Relaxed structures from a DFT study of the aqueous oxidation of the Si-Si bond of Si(SiH3)2(OH)-SiH3 (a cluster model of silicon) by peracetic acid; 3 further explicit waters

They can include metastable forms and fragments. Learned potentials proposed many of the starting structures.

The reactants' complex (2 C, 20 H, 7 O and 4 Si atoms, singlet), relaxed in B3LYP-D4 in a continuum of water:
33
pbc="F F F"
O -0.055 0.935 -0.352
Si 0.829 1.597 0.9
Si 3.091 1.297 0.344
Si 0.367 3.896 1.123
Si 0.369 0.552 2.961
O -2.356 -3.085 -1.284
O -0.955 -3.164 -1.004
C -0.612 -2.632 0.195
C 0.865 -2.758 0.411
O -1.407 -2.116 0.951
O 0.351 -0.34 -2.708
O -2.297 -0.877 -2.713
O -2.617 0.243 -0.171
H -1.031 0.747 -0.23
H 3.414 -0.149 0.214
H 3.945 1.881 1.413
H 3.418 1.968 -0.943
H 0.636 4.618 -0.15
H -1.058 4.122 1.49
H 1.223 4.485 2.188
H 0.993 1.358 4.047
H 0.915 -0.827 3.032
H -1.097 0.496 3.208
H -1.333 -0.667 -2.851
H 1.317 -1.775 0.206
H 1.316 -3.504 -0.254
H 1.051 -3.008 1.464
H 0.674 0.289 -3.37
H 0.323 0.168 -1.859
H -2.723 -0.837 -3.582
H -2.695 -0.05 -1.105
H -2.392 -2.273 -1.883
H -2.468 -0.591 0.316

The products' complex (2 C, 20 H, 7 O and 4 Si atoms, singlet), relaxed in B3LYP-D4 in a continuum of water:
33
pbc="F F F"
O 0.093 -0.263 -1.298
Si -0.797 1.056 -0.852
Si -2.176 1.57 -2.688
Si 0.61 2.797 -0.124
Si -3.258 0.818 1.095
O -1.745 0.611 0.447
O 2.26 -0.438 2.034
C 2.954 -0.31 0.928
C 4.362 0.164 1.137
O 2.488 -0.539 -0.193
O -0.156 -1.279 1.925
O -0.406 -3.66 0.63
O -1.022 -2.712 -1.863
H 0.95 -0.44 -0.823
H -1.331 1.982 -3.84
H -2.981 0.383 -3.08
H -3.098 2.686 -2.351
H 1.392 2.37 1.066
H 1.553 3.193 -1.203
H -0.212 3.979 0.247
H -3.546 -0.362 1.939
H -4.248 0.926 -0.004
H -3.284 2.052 1.914
H 0.446 -4.118 0.556
H 4.838 -0.397 1.954
H 4.943 0.071 0.212
H 4.326 1.223 1.44
H 1.295 -0.766 1.891
H -0.739 -0.663 1.44
H -0.237 -2.148 1.452
H -0.636 -3.394 -0.296
H -0.661 -1.804 -1.725
H -1.978 -2.587 -1.969

An intermediate (2 C, 20 H, 7 O and 4 Si atoms, singlet), relaxed in B3LYP-D4 in a continuum of water:
33
pbc="F F F"
O -1.776 0.22 0.232
Si -0.861 -1.202 -0.14
Si -0.488 -1.699 -2.411
Si -2.834 -2.676 0.041
Si 0.299 -2.577 1.415
O 0.675 -0.161 0.054
O 0.644 1.104 -0.705
C 1.844 1.53 -1.108
C 3.035 0.651 -0.919
O 1.862 2.651 -1.608
O 1.097 1.272 2.36
O -1.03 2.368 1.408
O -0.285 4.053 -0.396
H -2.739 0.126 0.192
H -0.187 -3.153 -2.544
H -1.705 -1.443 -3.237
H 0.636 -0.957 -3.048
H -3.172 -3.109 1.435
H -2.656 -3.95 -0.724
H -4.106 -2.077 -0.485
H -0.225 -2.313 2.787
H -0.038 -3.994 1.094
H 1.784 -2.486 1.496
H -1.367 1.536 0.905
H 2.846 -0.339 -1.36
H 3.211 0.5 0.156
H 3.909 1.124 -1.381
H 1.067 0.597 1.64
H 0.959 0.78 3.184
H -0.728 3.052 0.704
H -0.19 2.034 1.886
H 0.056 4.884 -0.03
H 0.466 3.657 -0.895
